Relaxed structures from a DFT study of these cases:
- dimethylbis(methylcyclopentadienyl)hafnium adsorbed on a full inhibitor layer of acetic acid (bound by AcOH + OH* → C2H3O2* + H2O; 3.4 per nm²) on amorphous SiO2 with 4.1 OH per nm²
- the reaction [C2H3O2]* + Hf(MeCp)2Me2 → Me* + [C2H3O2]Hf(MeCp)2Me (Hf(MeCp)2Me2 = dimethylbis(methylcyclopentadienyl)hafnium) at a full inhibitor layer of acetic acid (bound by AcOH + OH* → C2H3O2* + H2O; 3.4 per nm²) on amorphous SiO2 with 4.1 OH per nm²
- the reaction O-H* + Hf(MeCp)2Me2 → O-Hf(MeCp)2Me* + CH4 (Hf(MeCp)2Me2 = dimethylbis(methylcyclopentadienyl)hafnium) at a full inhibitor layer of acetic acid (bound by AcOH + OH* → C2H3O2* + H2O; 3.4 per nm²) on amorphous SiO2 with 4.1 OH per nm²
- dimethylbis(methylcyclopentadienyl)hafnium adsorbed on a full inhibitor layer of acetic acid (bound by AcOH + OH* → C2H3O2* + H2O; 3.4 per nm²), less one molecule per cell, on amorphous SiO2 with 4.1 OH per nm²
- the reaction O-H* + Hf(MeCp)2Me2 → O-Hf(MeCp)2Me* + CH4 (Hf(MeCp)2Me2 = dimethylbis(methylcyclopentadienyl)hafnium) at a full inhibitor layer of acetic acid (bound by AcOH + OH* → C2H3O2* + H2O; 3.4 per nm²), less one molecule per cell, on amorphous SiO2 with 4.1 OH per nm²
- the reaction [C2H3O2]* + Hf(MeCp)2Me2 → Me* + [C2H3O2]Hf(MeCp)2Me (Hf(MeCp)2Me2 = dimethylbis(methylcyclopentadienyl)hafnium) at a full inhibitor layer of acetic acid (bound by AcOH + OH* → C2H3O2* + H2O; 3.4 per nm²), less one molecule per cell, on amorphous SiO2 with 4.1 OH per nm²

They can include metastable forms and reference structures, such as a clean host or a free molecule. Learned potentials proposed many of the starting structures, and made any amorphous part.

A slab (C24H42HfO65Si29), relaxed in r2SCAN+rVV10 with the first 34 atoms held:
161
Lattice="12.0481 0 0 -0.1842 12.0409 0 0 0 30" pbc="T T F"
H 6.495 8.504 6
H 1.397 2.37 6.221
H 5.891 4.253 6.189
H 11.44 11.547 6.236
O 0.269 11.591 6.618
O 0.771 2.226 6.933
O 8.161 3.645 7.092
H 10.633 4.226 7.212
Si 6.606 3.958 7.436
Si 6.571 8.685 7.449
Si 0.771 0.764 7.654
O 7.192 10.182 7.744
H 2.94 4.14 7.884
Si 9.444 3.98 8.027
O 5.941 2.668 8.148
O 7.549 7.546 8.092
O 5.076 8.57 8.086
O 2.237 0.405 8.21
O 6.488 5.182 8.481
O 9.145 0.083 8.704
O 11.695 0.874 8.784
O 9.067 5.368 8.81
O 3.884 10.753 8.875
O 9.703 2.679 8.951
Si 7.654 6.183 8.968
Si 7.948 10.878 9.001
Si 3.326 0.06 9.346
Si 10.2 1.178 9.301
Si 4.285 9.267 9.312
O 8.806 9.659 9.647
O 2.968 8.441 9.835
O 6.863 11.426 10.101
O 5.329 9.28 10.562
O 2.308 11.819 10.685
Si 3 4.3 9.329
O 2.995 5.895 9.474
O 4.472 1.165 9.661
Si 5.351 2.523 9.656
O 4.371 3.75 9.987
O 1.792 3.581 10.136
O 7.31 6.46 10.519
Si 2.841 7.025 10.588
O 6.541 2.659 10.76
O 10.334 1.104 10.907
Si 9.206 9.479 11.215
O 1.411 6.785 11.317
O 10.694 9.999 11.482
O 11.745 3.28 11.572
O 4.135 7.038 11.584
Si 1.318 3.314 11.667
O 9.008 7.969 11.738
Si 7.111 11.485 11.71
O 9.05 3.179 11.767
Si 10.465 2.371 11.924
Si 4.973 8.404 11.921
Si 7.6 2.471 11.964
Si 7.67 7.081 11.959
Si 1.997 0.295 12.131
O 7.895 0.889 12.062
O 8.205 10.384 12.092
O 1.98 1.926 12.211
O 0.301 11.841 12.299
O 6.41 7.956 12.523
O 1.754 4.571 12.62
O 5.89 11.245 12.749
Si 1.217 6.101 12.792
Si 11.432 10.622 12.778
O 4 9.246 12.896
O 7.979 5.921 13.031
O 2.746 11.599 13.229
O 0.279 9.393 13.318
O 10.746 1.821 13.415
O 7.053 2.869 13.445
O 11.752 6.077 13.404
O 1.96 7.222 13.721
O 10.353 11.242 13.849
H 5.594 4.905 13.969
Si 3.349 10.288 13.959
Si 1.156 8.5 14.342
Si 10.231 0.692 14.431
H 5.086 6.532 14.382
Si 5.894 11.372 14.385
Si 8.556 5.712 14.523
O 9.213 4.246 14.623
O 8.689 1.051 14.747
Si 7.331 1.928 14.749
O 6.113 0.878 14.79
C 5.194 5.519 14.779
Si 11.279 6.539 14.901
O 9.695 6.832 14.857
O 2.292 9.495 14.909
O 4.526 10.757 14.946
O 7.142 10.474 14.975
H 4.223 5.145 15.095
O 0.941 0.131 15.38
O 0.064 7.864 15.369
H 9.401 3.912 15.531
O 1.582 4.968 15.541
O 7.407 5.968 15.66
H 9.407 9.522 15.835
O 10.92 0.805 15.928
C 6.138 5.551 15.935
O 7.189 2.804 16.119
O 11.495 5.389 16.068
C 0.128 0.4 16.23
C 0.655 4.812 16.298
C 7.619 10.586 16.254
H 8.111 8.537 16.481
C 8.599 9.51 16.569
H 4.409 8.85 16.809
O 7.276 11.476 16.989
O 9.164 3.21 17.091
O 5.847 5.298 17.074
C 7.998 2.9 17.201
H 1.801 8.075 17.316
H 3.096 11.223 17.296
H 4.748 0.14 17.419
H 3.76 6.228 17.543
H 1.541 3.372 17.579
H 11.786 3.449 17.646
C 0.665 4.015 17.555
H 8.981 9.642 17.577
C 0.344 0.298 17.704
C 4.854 9.1 17.762
H 1.4 0.393 17.938
H -0.169 11.344 18.02
C 3.901 11.509 17.974
H 11.793 1.027 18.244
C 2.011 7.468 18.183
C 3.044 6.505 18.302
H 6.048 7.278 18.27
H 0.712 4.715 18.395
H 7.001 1.554 18.461
C 7.289 2.609 18.471
H 6.376 3.204 18.508
C 5.721 8.274 18.529
C 4.664 10.32 18.453
H 3.663 0.025 18.812
H 7.928 2.819 19.323
C 1.307 7.502 19.411
C 2.999 5.956 19.603
H 0.472 8.142 19.646
H 4.891 4.955 19.709
C 6.066 8.989 19.698
C 5.401 10.233 19.659
H 1.674 10.521 19.692
Hf 3.618 8.419 19.808
H 3.498 3.892 19.874
C 3.889 4.88 20.135
C 1.923 6.581 20.286
H 5.432 10.993 20.426
H 6.691 8.63 20.5
C 2.294 10.102 20.492
H 2.867 10.929 20.922
H 3.967 4.931 21.221
H 1.642 6.394 21.311
H 1.607 9.737 21.265
H 5.129 7.054 21.842
C 4.354 7.828 21.845
H 4.795 8.708 22.327
H 3.546 7.469 22.491

A slab (C24H42HfO65Si29), relaxed in r2SCAN+rVV10 with the first 34 atoms held:
161
Lattice="12.0481 0 0 -0.1842 12.0409 0 0 0 30" pbc="T T F"
H 6.495 8.504 6
H 1.397 2.37 6.221
H 5.891 4.253 6.189
H 11.44 11.547 6.236
O 0.269 11.591 6.618
O 0.771 2.226 6.933
O 8.161 3.645 7.092
H 10.633 4.226 7.212
Si 6.606 3.958 7.436
Si 6.571 8.685 7.449
Si 0.771 0.764 7.654
O 7.192 10.182 7.744
H 2.94 4.14 7.884
Si 9.444 3.98 8.027
O 5.941 2.668 8.148
O 7.549 7.546 8.092
O 5.076 8.57 8.086
O 2.237 0.405 8.21
O 6.488 5.182 8.481
O 9.145 0.083 8.704
O 11.695 0.874 8.784
O 9.067 5.368 8.81
O 3.884 10.753 8.875
O 9.703 2.679 8.951
Si 7.654 6.183 8.968
Si 7.948 10.878 9.001
Si 3.326 0.06 9.346
Si 10.2 1.178 9.301
Si 4.285 9.267 9.312
O 8.806 9.659 9.647
O 2.968 8.441 9.835
O 6.863 11.426 10.101
O 5.329 9.28 10.562
O 2.308 11.819 10.685
Si 3.005 4.298 9.33
O 3.001 5.892 9.479
O 4.474 1.163 9.661
Si 5.355 2.519 9.658
O 4.375 3.748 9.989
O 1.796 3.578 10.138
O 7.314 6.443 10.52
Si 2.841 7.026 10.588
O 6.54 2.638 10.772
O 10.339 1.103 10.906
Si 9.194 9.469 11.218
O 1.409 6.785 11.313
O 10.678 9.994 11.493
O 11.745 3.28 11.577
O 4.127 7.043 11.593
Si 1.318 3.313 11.668
O 9.01 7.955 11.74
Si 7.109 11.486 11.712
O 9.052 3.172 11.768
Si 10.469 2.365 11.928
Si 4.972 8.406 11.922
Si 7.607 2.458 11.97
Si 7.667 7.072 11.956
Si 1.989 0.291 12.129
O 7.921 0.877 12.07
O 8.177 10.359 12.099
O 1.973 1.922 12.213
O 0.293 11.833 12.291
O 6.416 7.961 12.489
O 1.757 4.569 12.62
Si 1.219 6.1 12.787
Si 11.43 10.614 12.781
O 5.881 11.296 12.757
O 4.014 9.262 12.897
O 7.948 5.918 13.042
O 2.735 11.596 13.226
O 0.281 9.388 13.321
O 10.753 1.804 13.415
O 11.753 6.07 13.396
O 7.063 2.851 13.457
O 1.961 7.217 13.72
O 10.352 11.23 13.858
Si 3.348 10.291 13.959
H 5.599 4.815 14.053
H 5.271 6.535 14.217
Si 1.158 8.492 14.347
Si 10.246 0.682 14.443
Si 5.888 11.389 14.395
O 9.294 4.217 14.512
Si 8.571 5.66 14.504
C 5.245 5.581 14.744
O 8.722 1.076 14.798
Si 7.361 1.942 14.777
O 6.157 0.878 14.87
Si 11.276 6.532 14.891
O 9.687 6.803 14.851
O 2.296 9.49 14.907
O 4.506 10.805 14.951
H 4.228 5.369 15.064
O 7.171 10.626 15.079
O 0.971 0.102 15.324
O 6.444 8.508 15.259
H 9.526 3.861 15.396
O 0.057 7.854 15.364
O 1.593 4.973 15.562
C 7.242 9.354 15.563
O 7.473 5.75 15.708
O 10.968 0.777 15.93
C 6.134 5.693 15.935
H 9.322 9.46 15.973
O 11.492 5.374 16.055
C 0.174 0.347 16.195
O 7.2 2.831 16.152
C 0.648 4.795 16.29
C 8.398 9.195 16.492
H 8.448 8.174 16.854
H 4.632 9.457 16.928
O 9.257 3.194 16.983
O 5.746 5.735 17.075
C 8.063 3.088 17.161
H 3.568 7.16 17.225
H 1.782 9.173 17.333
H 8.268 9.888 17.326
H 3.521 11.878 17.427
H 1.5 3.303 17.537
C 0.636 3.962 17.526
H 11.747 3.409 17.597
C 0.417 0.182 17.66
H 5.213 0.681 17.697
H 1.484 0.163 17.864
C 5.034 9.617 17.916
C 2.877 7.361 18.03
H 11.852 11.264 17.967
C 1.931 8.416 18.089
C 4.469 0.039 18.18
H 11.965 0.959 18.234
H 6.711 4.122 18.386
H 0.688 4.637 18.386
H 6.006 7.664 18.373
C 7.375 3.257 18.467
H 6.751 2.387 18.676
C 5.759 8.669 18.686
C 4.913 10.812 18.66
H 3.399 4.589 18.888
H 4.02 0.602 19
C 2.789 6.613 19.227
H 8.104 3.41 19.256
C 1.236 8.309 19.316
H 4.672 5.607 19.52
C 3.601 5.408 19.583
H 0.458 8.968 19.667
Hf 3.604 8.948 19.836
C 6.095 9.286 19.912
C 5.56 10.593 19.905
H 1.887 11.257 19.908
C 1.772 7.208 20.019
H 3.372 5.071 20.594
H 6.633 8.828 20.727
C 2.457 10.698 20.658
H 5.613 11.305 20.716
H 1.477 6.876 21.003
H 3.101 11.417 21.174
H 1.729 10.326 21.388
H 4.744 7.147 21.759
C 4.144 8.061 21.826
H 3.251 7.812 22.409
H 4.728 8.779 22.413

A slab (C24H42HfO65Si29), relaxed in r2SCAN+rVV10 with the first 34 atoms held:
161
Lattice="12.0481 0 0 -0.1842 12.0409 0 0 0 30" pbc="T T F"
H 6.495 8.504 6
H 1.397 2.37 6.221
H 5.891 4.253 6.189
H 11.44 11.547 6.236
O 0.269 11.591 6.618
O 0.771 2.226 6.933
O 8.161 3.645 7.092
H 10.633 4.226 7.212
Si 6.606 3.958 7.436
Si 6.571 8.685 7.449
Si 0.771 0.764 7.654
O 7.192 10.182 7.744
H 2.94 4.14 7.884
Si 9.444 3.98 8.027
O 5.941 2.668 8.148
O 7.549 7.546 8.092
O 5.076 8.57 8.086
O 2.237 0.405 8.21
O 6.488 5.182 8.481
O 9.145 0.083 8.704
O 11.695 0.874 8.784
O 9.067 5.368 8.81
O 3.884 10.753 8.875
O 9.703 2.679 8.951
Si 7.654 6.183 8.968
Si 7.948 10.878 9.001
Si 3.326 0.06 9.346
Si 10.2 1.178 9.301
Si 4.285 9.267 9.312
O 8.806 9.659 9.647
O 2.968 8.441 9.835
O 6.863 11.426 10.101
O 5.329 9.28 10.562
O 2.308 11.819 10.685
Si 3.004 4.309 9.326
O 3.023 5.904 9.448
O 4.471 1.164 9.658
Si 5.345 2.521 9.651
O 4.366 3.746 9.988
O 1.789 3.632 10.156
O 7.379 6.402 10.567
Si 2.852 7.024 10.569
O 6.531 2.655 10.756
O 10.307 1.082 10.909
Si 9.206 9.467 11.216
O 1.398 6.802 11.253
O 11.74 3.249 11.549
O 10.691 10.013 11.461
O 4.126 7.028 11.584
O 9.049 3.189 11.686
Si 1.305 3.333 11.676
Si 7.111 11.469 11.703
O 9.004 7.968 11.774
Si 10.445 2.367 11.896
Si 7.607 2.488 11.939
Si 4.959 8.406 11.914
Si 7.677 7.054 12.031
Si 1.983 0.318 12.121
O 7.836 0.893 12.112
O 8.234 10.405 12.085
O 2.002 1.956 12.208
O 0.263 11.916 12.246
O 6.396 7.964 12.491
O 1.658 4.61 12.648
Si 1.12 6.155 12.715
Si 11.395 10.7 12.744
O 5.872 11.108 12.674
O 3.942 9.231 12.866
O 2.719 11.601 13.215
O 7.937 6.035 13.275
O 11.63 6.204 13.254
O 0.28 9.5 13.291
O 10.63 1.893 13.423
O 7.164 2.973 13.429
O 1.854 7.223 13.718
O 10.295 11.322 13.797
Si 3.321 10.285 13.939
H 4.586 3.055 14.293
Si 1.091 8.557 14.315
Si 5.876 11.331 14.296
Si 10.166 0.743 14.447
H 5.466 6.26 14.382
O 6.053 0.878 14.461
Si 7.232 1.928 14.673
Si 11.324 6.529 14.838
H 4.283 7.529 14.778
O 8.646 1.164 14.88
Si 8.162 6.312 14.9
O 2.264 9.498 14.894
O 4.521 10.745 14.902
O 7.225 10.652 14.939
O 0.961 0.419 15.087
O 9.761 6.562 15.078
C 5.12 6.942 15.157
O 7.431 7.774 15.179
O -0.047 7.948 15.3
C 4.374 2.964 15.36
H 10.355 3.523 15.417
H 4.122 1.918 15.54
H 3.538 3.599 15.64
O 0.093 5.352 15.632
C 6.175 7.889 15.668
O 10.956 0.812 15.896
C 0.251 0.663 16.032
O 6.75 2.767 16.008
O 7.616 5.319 16.005
H 4.736 6.365 16.001
H 9.107 9.505 16.081
C 5.561 3.352 16.17
C 7.479 10.898 16.266
C 10.197 3.524 16.494
O 5.923 8.737 16.484
C 0.882 5.213 16.732
H 9.402 2.837 16.752
O 1.551 4.217 16.835
H 9.932 4.526 16.808
C 8.722 10.252 16.767
H 9.467 11.036 16.927
O 6.779 11.647 16.901
H 11.116 3.211 16.982
O 5.469 4.215 17.03
C 0.725 0.868 17.43
H 1.406 7.172 17.353
H 1.035 1.914 17.517
H 1.598 0.245 17.611
H 8.427 7.648 17.641
C 0.845 6.318 17.737
H 9.657 6.406 17.743
H 8.512 9.807 17.738
H 11.872 6.66 17.918
H 5.522 7.087 17.907
Hf 7.23 5.135 18.097
H 11.989 0.674 18.158
H 8.187 2.098 18.221
C 8.744 6.78 18.226
H 5.583 1.611 18.426
H 3.824 5.039 18.454
H 1.32 5.987 18.657
C 5.51 6.513 18.839
C 7.963 2.887 18.924
C 4.316 5.712 19.14
H 9.903 3.964 19.182
H 9.036 7.129 19.217
H 6.775 9.009 19.235
C 5.49 2.224 19.325
H 4.578 2.819 19.269
C 8.862 3.852 19.444
C 6.695 3.084 19.522
C 5.747 7.313 20.045
H 5.385 1.536 20.167
C 6.703 8.454 20.174
C 6.814 4.187 20.406
C 8.147 4.647 20.368
C 3.958 5.94 20.441
H 7.716 8.141 20.442
H 8.537 5.489 20.918
H 6.361 9.144 20.946
H 6.013 4.622 20.982
H 3.15 5.45 20.971
C 4.837 6.924 20.998
H 4.773 7.329 22

A slab (C23H38HfO65Si29), relaxed in r2SCAN+rVV10 with the first 34 atoms held:
156
Lattice="12.0481 0 0 -0.1842 12.0409 0 0 0 30" pbc="T T F"
H 6.495 8.504 6
H 1.397 2.37 6.221
H 5.891 4.253 6.189
H 11.44 11.547 6.235
O 0.269 11.591 6.618
O 0.771 2.226 6.933
O 8.161 3.645 7.092
H 10.633 4.226 7.212
Si 6.606 3.958 7.436
Si 6.571 8.685 7.449
Si 0.771 0.764 7.654
O 7.192 10.182 7.744
H 2.94 4.14 7.884
Si 9.444 3.98 8.027
O 5.941 2.668 8.148
O 7.549 7.546 8.092
O 5.076 8.57 8.086
O 2.237 0.405 8.21
O 6.488 5.182 8.481
O 9.145 0.083 8.704
O 11.695 0.874 8.784
O 9.067 5.368 8.81
O 3.884 10.753 8.875
O 9.703 2.679 8.951
Si 7.654 6.183 8.968
Si 7.948 10.878 9.001
Si 3.326 0.06 9.346
Si 10.2 1.178 9.301
Si 4.285 9.267 9.312
O 8.806 9.659 9.647
O 2.968 8.441 9.835
O 6.863 11.426 10.101
O 5.329 9.28 10.562
O 2.308 11.819 10.685
Si 3.022 4.307 9.324
O 3.066 5.903 9.426
O 4.472 1.161 9.656
Si 5.352 2.514 9.651
O 4.378 3.742 9.993
O 1.808 3.641 10.163
Si 2.863 7.015 10.547
O 7.366 6.383 10.565
O 6.54 2.638 10.752
O 10.312 1.086 10.908
O 1.396 6.773 11.193
Si 9.176 9.456 11.227
O 11.731 3.266 11.507
O 10.657 9.993 11.51
O 4.116 7.032 11.585
O 9.049 3.195 11.695
Si 1.294 3.327 11.669
Si 7.096 11.483 11.705
O 8.984 7.95 11.766
Si 10.45 2.378 11.887
Si 7.613 2.481 11.939
Si 4.96 8.403 11.918
Si 7.667 7.027 12.028
Si 1.965 0.294 12.122
O 7.87 0.89 12.108
O 8.177 10.376 12.09
O 1.961 1.937 12.207
O 0.258 11.858 12.256
O 6.391 7.941 12.49
O 1.629 4.606 12.651
Si 1.11 6.16 12.662
O 5.825 11.225 12.669
Si 11.381 10.665 12.789
O 3.988 9.233 12.903
O 11.62 6.263 13.178
O 2.686 11.564 13.211
O 7.913 5.997 13.27
O 10.677 1.912 13.41
O 7.144 2.956 13.424
O 0.207 9.442 13.382
O 1.882 7.208 13.652
O 10.308 11.338 13.835
Si 3.318 10.274 13.961
H 5.702 5.665 14.199
Si 1.113 8.5 14.334
Si 5.842 11.372 14.301
H 4.192 6.591 14.393
Si 10.218 0.779 14.45
O 6.098 0.897 14.616
Si 7.292 1.951 14.691
Si 11.216 6.553 14.747
O 9.688 6.968 14.843
O 7.185 10.581 14.828
O 8.69 1.164 14.859
C 5.122 6.29 14.876
Si 8.183 6.346 14.883
O 2.267 9.463 14.897
O 4.471 10.847 14.915
H 4.502 3 15.002
O 0.961 0.324 15.198
O 7.165 7.622 15.207
C 5.829 7.532 15.359
O 0.07 7.778 15.351
O 11.564 5.136 15.501
H 9.203 9.404 15.67
H 4.861 5.702 15.759
O 10.966 0.905 15.913
O 5.226 8.429 15.89
O 7.023 2.823 16.042
C 0.232 0.621 16.111
C 4.585 2.862 16.083
O 8.016 5.321 16.072
C 7.521 10.667 16.142
O 0.747 3.424 16.177
C 0.577 4.613 16.174
H 2.09 6.115 16.187
H 4.47 1.792 16.265
C 8.848 10.065 16.455
C 5.917 3.321 16.578
H 3.798 3.413 16.589
H 9.559 10.883 16.597
C 1.453 5.588 16.903
O 6.813 11.232 16.938
H 9.276 2.487 17.213
H 10.532 6.161 17.262
H 0.86 6.343 17.419
H 8.779 9.54 17.403
O 6.027 4.125 17.485
H 9.589 7.628 17.459
C 0.602 0.672 17.552
H 2.082 5.043 17.603
H 1.681 0.621 17.66
H 5.122 6.467 17.826
H 6.919 8.417 17.762
C 9.833 6.669 17.921
H 0.202 1.578 18.006
H 6.898 1.363 18.08
H -0.04 11.859 18.058
C 9.174 3.002 18.155
H 11.004 4.252 18.219
Hf 8.037 5.318 18.231
C 6.859 7.652 18.519
C 5.899 6.628 18.555
C 10.093 3.924 18.69
H 10.375 6.877 18.848
C 7.025 1.811 19.062
C 8.115 2.832 19.091
H 6.07 2.222 19.395
H 9.373 8.835 19.352
H 7.278 0.99 19.738
C 6.136 5.835 19.704
C 7.676 7.54 19.675
C 9.598 4.367 19.939
H 5.566 4.971 20.009
C 8.701 8.514 20.148
C 8.388 3.68 20.183
C 7.223 6.422 20.398
H 8.206 9.406 20.542
H 10.065 5.093 20.586
H 9.307 8.09 20.949
H 7.768 3.769 21.061
H 7.639 6.089 21.337

A slab (C10H22O65Si29), relaxed in r2SCAN+rVV10 with the first 34 atoms held:
126
Lattice="12.0481 0 0 -0.1842 12.0409 0 0 0 27.5" pbc="T T F"
H 6.495 8.504 6
H 1.397 2.37 6.221
H 5.891 4.253 6.189
H 11.44 11.547 6.235
O 0.269 11.591 6.618
O 0.771 2.226 6.933
O 8.161 3.645 7.092
H 10.633 4.226 7.212
Si 6.606 3.958 7.436
Si 6.571 8.685 7.449
Si 0.771 0.764 7.654
O 7.192 10.182 7.743
H 2.94 4.14 7.884
Si 9.444 3.98 8.027
O 5.941 2.668 8.148
O 7.549 7.546 8.092
O 5.076 8.57 8.086
O 2.237 0.405 8.21
O 6.488 5.182 8.481
O 9.145 0.083 8.704
O 11.695 0.874 8.784
O 9.067 5.368 8.81
O 3.884 10.753 8.875
O 9.703 2.679 8.951
Si 7.654 6.183 8.968
Si 7.948 10.878 9
Si 3.326 0.06 9.347
Si 10.2 1.178 9.301
Si 4.285 9.267 9.312
O 8.806 9.659 9.647
O 2.968 8.441 9.835
O 6.863 11.426 10.101
O 5.329 9.28 10.562
O 2.308 11.819 10.685
Si 2.999 4.297 9.33
O 3.011 5.892 9.462
O 4.47 1.162 9.659
Si 5.35 2.518 9.653
O 4.365 3.742 9.989
O 1.785 3.602 10.152
O 7.318 6.461 10.522
Si 2.856 7.022 10.573
O 6.537 2.642 10.754
O 10.334 1.101 10.905
Si 9.202 9.486 11.217
O 1.413 6.798 11.281
O 10.681 10.031 11.49
O 11.729 3.27 11.576
O 4.14 7.03 11.58
Si 1.298 3.315 11.675
O 9.022 7.972 11.736
Si 7.104 11.484 11.712
O 9.029 3.176 11.76
Si 10.441 2.365 11.929
Si 4.98 8.396 11.919
Si 7.585 2.458 11.966
Si 7.686 7.082 11.961
Si 2.008 0.294 12.134
O 7.905 0.88 12.058
O 8.183 10.369 12.094
O 1.976 1.928 12.213
O 0.321 11.832 12.351
O 6.415 7.948 12.523
O 1.709 4.581 12.638
Si 1.175 6.121 12.739
O 5.872 11.269 12.747
Si 11.414 10.626 12.8
O 3.991 9.24 12.878
O 8.003 5.932 13.038
O 11.7 6.133 13.314
O 0.239 9.372 13.333
O 2.75 11.608 13.254
O 10.702 1.815 13.415
O 6.996 2.841 13.431
H 5.646 5.504 13.712
O 1.923 7.183 13.733
O 10.371 11.272 13.875
Si 3.354 10.27 13.957
Si 1.128 8.484 14.353
Si 5.897 11.361 14.387
Si 10.182 0.702 14.459
Si 8.547 5.66 14.535
O 9.172 4.184 14.561
C 5.192 5.443 14.698
H 4.205 5.898 14.699
O 8.646 1.085 14.76
Si 7.278 1.94 14.764
O 6.084 0.857 14.851
H 5.09 4.382 14.94
Si 11.3 6.491 14.862
O 9.714 6.73 14.938
O 2.266 9.495 14.885
O 7.195 10.557 14.939
O 4.535 10.72 14.949
H 9.588 3.765 15.342
O 0.055 7.819 15.38
O 7.383 5.943 15.641
O 11.817 5.222 15.761
C 6.032 6.078 15.761
O 11.036 0.863 15.867
O 7.124 2.949 16.055
C 7.732 10.449 16.208
O 8.897 10.67 16.371
O 10.16 2.785 16.642
O 5.592 6.645 16.723
C 10.813 1.774 16.824
H 6.349 9.029 16.985
C 11.947 5.048 17.113
C 7.211 2.477 17.333
C 6.766 10.003 17.251
H 5.936 10.709 17.316
O 0.676 4.242 17.534
O 7.378 1.309 17.571
H 10.007 5.772 17.635
H 11.291 6.962 17.794
C 11.045 5.908 17.945
H 0.444 1.185 17.967
C 11.435 1.397 18.121
H 6.173 4.15 18.149
H 7.918 4.27 18.191
H 7.272 9.947 18.21
C 7.085 3.578 18.329
H 10.961 0.476 18.469
H 11.314 2.195 18.846
H 11.16 5.654 18.995
H 7.094 3.173 19.336

A slab (C10H22O65Si29), relaxed in r2SCAN+rVV10 with the first 34 atoms held:
126
Lattice="12.0481 0 0 -0.1842 12.0409 0 0 0 27.5" pbc="T T F"
H 6.495 8.504 6
H 1.397 2.37 6.221
H 5.891 4.253 6.189
H 11.44 11.547 6.235
O 0.269 11.591 6.618
O 0.771 2.226 6.933
O 8.161 3.645 7.092
H 10.633 4.226 7.212
Si 6.606 3.958 7.436
Si 6.571 8.685 7.449
Si 0.771 0.764 7.654
O 7.192 10.182 7.743
H 2.94 4.14 7.884
Si 9.444 3.98 8.027
O 5.941 2.668 8.148
O 7.549 7.546 8.092
O 5.076 8.57 8.086
O 2.237 0.405 8.21
O 6.488 5.182 8.481
O 9.145 0.083 8.704
O 11.695 0.874 8.784
O 9.067 5.368 8.81
O 3.884 10.753 8.875
O 9.703 2.679 8.951
Si 7.654 6.183 8.968
Si 7.948 10.878 9
Si 3.326 0.06 9.347
Si 10.2 1.178 9.301
Si 4.285 9.267 9.312
O 8.806 9.659 9.647
O 2.968 8.441 9.835
O 6.863 11.426 10.101
O 5.329 9.28 10.562
O 2.308 11.819 10.685
Si 3.007 4.296 9.327
O 3.019 5.892 9.454
O 4.47 1.162 9.659
Si 5.355 2.516 9.658
O 4.372 3.741 9.989
O 1.791 3.596 10.142
O 7.315 6.457 10.518
Si 2.859 7.02 10.566
O 6.531 2.627 10.776
O 10.338 1.111 10.906
Si 9.182 9.479 11.222
O 1.412 6.792 11.265
O 10.655 10.038 11.505
O 11.724 3.29 11.553
O 4.137 7.028 11.577
Si 1.294 3.318 11.662
O 9.018 7.964 11.732
Si 7.099 11.491 11.71
O 9.02 3.179 11.783
Si 10.442 2.382 11.918
Si 4.99 8.382 11.917
Si 7.581 2.446 11.99
Si 7.692 7.059 11.964
Si 1.991 0.292 12.127
O 7.935 0.873 12.057
O 8.151 10.353 12.096
O 1.954 1.925 12.207
O 0.304 11.829 12.345
O 6.419 7.925 12.521
O 1.711 4.578 12.626
Si 1.179 6.117 12.723
O 5.854 11.329 12.741
Si 11.401 10.625 12.808
O 4.012 9.243 12.88
O 8.062 5.892 13.001
O 2.726 11.6 13.248
O 11.705 6.13 13.298
O 0.229 9.374 13.339
O 10.734 1.843 13.408
O 6.993 2.794 13.466
O 1.925 7.186 13.713
Si 3.343 10.267 13.942
O 10.371 11.28 13.898
Si 1.125 8.475 14.342
Si 5.887 11.35 14.381
Si 10.225 0.734 14.45
Si 8.549 5.639 14.519
O 9.066 4.121 14.635
O 8.689 1.07 14.783
Si 7.318 1.931 14.811
O 6.157 0.809 14.934
Si 11.33 6.457 14.861
O 2.267 9.482 14.879
O 7.124 10.404 14.861
O 4.507 10.744 14.943
O 9.746 6.643 14.959
H 9.578 3.796 15.403
O 7.189 6.017 15.386
O 0.064 7.803 15.376
O 11.912 5.189 15.718
O 11.087 0.837 15.861
O 8.231 8.873 16.015
C 7.409 9.745 16.025
O 7.097 2.876 16.15
O 10.33 2.815 16.622
C 7.168 6.076 16.726
C 10.973 1.802 16.793
H 5.606 7.514 16.769
H 5.072 5.857 16.948
C 0.145 5.03 17.05
H 5.584 10.15 17.068
C 5.852 6.562 17.24
C 6.66 10.21 17.234
C 7.182 2.332 17.395
O 0.978 4.235 17.381
O 8.107 5.736 17.408
H 6.903 11.257 17.426
O 7.736 1.28 17.598
H 11.484 6.929 17.725
H 0.749 1.618 17.82
H 10.319 5.623 17.845
C 11.734 1.489 18.033
C 11.374 5.871 17.972
H 5.54 3.487 18.11
H 6.944 9.602 18.089
H 11.569 0.453 18.325
H 5.88 6.665 18.321
C 6.53 3.171 18.441
H 7.131 4.069 18.593
H 11.455 2.178 18.823
H 11.681 5.697 18.999
H 6.464 2.607 19.366
